Relaxed crystal structures

MnNb2O6 (Pbcn), relaxed in r2SCAN:
{"group": "Pbcn", "cell": {"a": 14.393, "b": 5.767, "c": 5.07}, "sites": [["Mn", "4c", 0, 0.175, 0.25], ["Nb", "8d", 0.1616, 0.3182, 0.7571], ["O", "8d", 0.0809, 0.1167, 0.9071], ["O", "8d", 0.0977, 0.3987, 0.437], ["O", "8d", 0.2443, 0.3735, 0.0856]]}

NiNb2O6 (P42/mnm), relaxed in r2SCAN:
{"group": "P4_2/mnm", "cell": {"a": 4.728, "c": 9.067}, "sites": [["Ni", "2a", 0, 0, 0], ["Nb", "4e", 0, 0, 0.3313], ["O", "4f", 0.3087, 0.3087, 0], ["O", "8j", 0.298, 0.298, 0.3273]]}

NbV2O6 (P1), relaxed in r2SCAN:
{"group": "P1", "cell": {"a": 3.63, "b": 5.093, "c": 6.382, "alpha": 66.82, "beta": 78.1, "gamma": 71.48}, "sites": [["Nb", "1a", 0, 0, 0], ["V", "1a", 0.3358, 0.2284, 0.3857], ["V", "1a", 1.0268, 0.6985, 0.5753], ["O", "1a", 0.1531, 0.2807, 0.6945], ["O", "1a", 0.1862, 0.6467, 0.2648], ["O", "1a", 0.4705, 0.1544, 0.0768], ["O", "1a", 0.4966, 0.7759, 0.5504], ["O", "1a", 0.8738, 0.1496, 0.383], ["O", "1a", 0.9077, 0.7794, 0.8663]]}

GdNbO4 (C2/c), relaxed in r2SCAN:
{"group": "C2/c", "cell": {"a": 7.151, "b": 11.119, "c": 5.127, "beta": 131.61}, "sites": [["Gd", "4e", 0, 0.1286, 0.25], ["Nb", "4e", 0, 0.6071, 0.25], ["O", "8f", 0.1571, 0.2909, 0.6612], ["O", "8f", 0.2444, 0.4674, 0.1969]]}

Gd3NbO7 (Cmcm), relaxed in r2SCAN:
{"group": "Cmcm", "cell": {"a": 7.479, "b": 10.616, "c": 7.562}, "sites": [["Gd", "4a", 0, 0, 0], ["Gd", "8g", 0.2325, 0.2678, 0.25], ["Nb", "4b", 0, 0.5, 0], ["O", "4c", 0, 0.1365, 0.25], ["O", "4c", 0, 0.436, 0.25], ["O", "4c", 0, 0.871, 0.25], ["O", "16h", 0.1952, 0.3765, 0.5315]]}

CoNb2O6 (P42/mnm), relaxed in r2SCAN:
{"group": "P4_2/mnm", "cell": {"a": 4.749, "c": 9.09}, "sites": [["Co", "2a", 0, 0, 0], ["Nb", "4e", 0, 0, 0.3306], ["O", "4f", 0.3096, 0.3096, 0], ["O", "8j", 0.296, 0.296, 0.3257]]}

NbVO4 (Pbcn), relaxed in r2SCAN:
{"group": "Pbcn", "cell": {"a": 4.561, "b": 11.642, "c": 4.854}, "sites": [["Nb", "4c", 0, 0.1745, 0.25], ["V", "4c", 0, 0.4378, 0.25], ["O", "8d", 0.228, 0.3098, 0.074], ["O", "8d", 0.2457, 0.4373, 0.5809]]}

GaNb2VO8 (P21212), relaxed in r2SCAN:
{"group": "P2_12_12", "cell": {"a": 4.888, "b": 4.509, "c": 11.63}, "sites": [["V", "2a", 0, 0, 0.1828], ["Ga", "2b", 0, 0.5, 0.6817], ["Nb", "2a", 0, 0, 0.9204], ["Nb", "2b", 0, 0.5, 0.42], ["O", "4c", 0.8245, 0.2333, 0.0583], ["O", "4c", 0.6762, 0.7709, 0.4404], ["O", "4c", 0.3361, 0.2395, 0.1899], ["O", "4c", 0.1685, 0.7581, 0.3107]]}

NbV3O8 (Cm), relaxed in r2SCAN:
{"group": "Cm", "cell": {"a": 12.174, "b": 3.78, "c": 6.581, "beta": 106.81}, "sites": [["Nb", "2a", 0, 0, 0], ["V", "2a", 0.0974, 0, 0.58], ["V", "2a", 0.2952, 0, 0.9747], ["V", "2a", 0.3928, 0, 0.5455], ["O", "2a", 0.0637, 0, 0.2828], ["O", "2a", 0.1341, 0, 0.9064], ["O", "2a", 0.2499, 0, 0.6504], ["O", "2a", 0.3297, 0, 0.287], ["O", "2a", 0.4597, 0, 0.9347], ["O", "2a", 0.5532, 0, 0.572], ["O", "2a", 0.8323, 0, 0.9832], ["O", "2a", 0.9335, 0, 0.6274]]}

Nb3VO8 (Cm), relaxed in r2SCAN:
{"group": "Cm", "cell": {"a": 12.694, "b": 3.935, "c": 6.728, "beta": 107.3}, "sites": [["Nb", "2a", 0, 0, 0], ["Nb", "2a", 0.0998, 0, 0.5883], ["Nb", "2a", 0.7953, 0, 0.5584], ["V", "2a", 0.6972, 0, 0.9792], ["O", "2a", 0.0366, 0, 0.2963], ["O", "2a", 0.1504, 0, 0.9214], ["O", "2a", 0.2652, 0, 0.5975], ["O", "2a", 0.5307, 0, 0.9885], ["O", "2a", 0.642, 0, 0.6332], ["O", "2a", 0.7574, 0, 0.2795], ["O", "2a", 0.8471, 0, 0.9214], ["O", "2a", 0.9544, 0, 0.6438]]}
